Relaxed point defects in ScMgTe2 (R-3m)

Each is one defect in a periodic cell, named by the atoms that it adds and removes. Nearby atoms may have rearranged, and its site needn't be the most stable one. Unless it was free, the lattice is the bulk crystal's, which may come from another functional.

One interstitial H atom (HMg8Sc8Te16, net moment 4.1 μB), relaxed in r2SCAN with the lattice free:
33
Lattice="4.1095 7.1179 0 0 -14.2359 0 0 -23.7264 -14.3824" pbc="T T T"
Sc 0.125 -23.679 -14.381
Sc 4.075 -23.679 -14.381
Sc 2.1 -20.259 -14.381
Te 0.041 -33.218 -12.636
Te 2.1 -29.652 -12.636
Te 0.05 -26.1 -12.636
Te 2.1 -22.539 -12.544
Mg 0.178 -28.394 -10.771
Mg 2.1 -25.065 -10.771
Mg 2.1 -17.794 -10.84
Mg 4.023 -14.158 -10.771
Te 0.108 -23.689 -9.172
Te 2.1 -20.239 -9.172
Te 4.092 -9.453 -9.172
Te 2.1 -13.048 -8.862
H 2.1 -17.794 -7.646
Sc 0.432 -18.757 -7.202
Sc 3.768 -18.757 -7.202
Sc 2.1 -15.868 -7.202
Sc 2.1 -8.303 -7.239
Te 0.045 -21.352 -5.478
Te 0.046 -14.234 -5.478
Te 2.1 -10.677 -5.478
Te 2.1 -17.794 -4.952
Mg 2.1 -13.048 -3.721
Mg 0.164 -9.421 -3.604
Mg 4.037 -9.421 -3.604
Mg 2.1 -6.067 -3.604
Te 0.076 -11.88 -1.834
Te 0.015 -4.762 -1.834
Te 2.1 -1.15 -1.833
Te 2.1 -8.303 -1.734
Sc 2.1 -3.558 -0.076
